Relaxed structures: Fm-3m Pt(100) on Fm-3m MgSe(100)

2 cells of Pt(100) on 1 of MgSe(100), with [010] along [011]; the film is strained by −2.1% and −2.1% in the plane and +3.1% along its normal. The learned potential PET-MAD placed the film on the substrate, for up to three pairs of terminations. DFT then relaxed up to 6 Å on each side of the interface, with the rest of the substrate held and the rest of the film rigid, and the same atoms of each slab alone.

The interface (Mg7Pt12Se7), relaxed in r2SCAN+rVV10:
26
Lattice="3.8544 0 0 0 3.8544 0 0 0 43.2" pbc="T T F"
Se 1.933 1.92 7.212
Mg 0.005 3.851 7.425
Mg 1.928 1.928 9.949
Se 3.853 3.852 10.055
Mg 0 0 12.743
Se 1.927 1.927 12.743
Se 0 0 15.468
Mg 1.927 1.927 15.468
Mg 0 0 18.194
Se 1.927 1.927 18.194
Mg 1.938 1.921 20.925
Se 0.009 3.85 20.918
Mg 0 0.016 23.656
Se 1.927 1.945 23.697
Pt 2.884 0.996 25.961
Pt 0.923 2.957 25.999
Pt 0.933 1.01 28.003
Pt 2.871 2.949 28.003
Pt 2.865 1.018 30.006
Pt 0.941 2.942 30
Pt 0.939 1.016 32
Pt 2.867 2.943 32
Pt 2.865 1.015 34.021
Pt 0.938 2.942 34.021
Pt 0.937 1.014 35.993
Pt 2.864 2.942 35.993

The strained slab of Fm-3m Pt(100) alone (Pt12), relaxed in r2SCAN+rVV10:
12
Lattice="3.8544 0 0 0 3.8544 0 0 0 23.04" pbc="T T F"
Pt 2.894 1.025 6.552
Pt 0.967 2.952 6.552
Pt 0.967 1.024 8.516
Pt 2.894 2.952 8.516
Pt 2.894 1.024 10.521
Pt 0.967 2.951 10.521
Pt 0.967 1.024 12.526
Pt 2.894 2.951 12.526
Pt 2.893 1.022 14.548
Pt 0.966 2.95 14.548
Pt 0.964 1.022 16.519
Pt 2.892 2.95 16.519
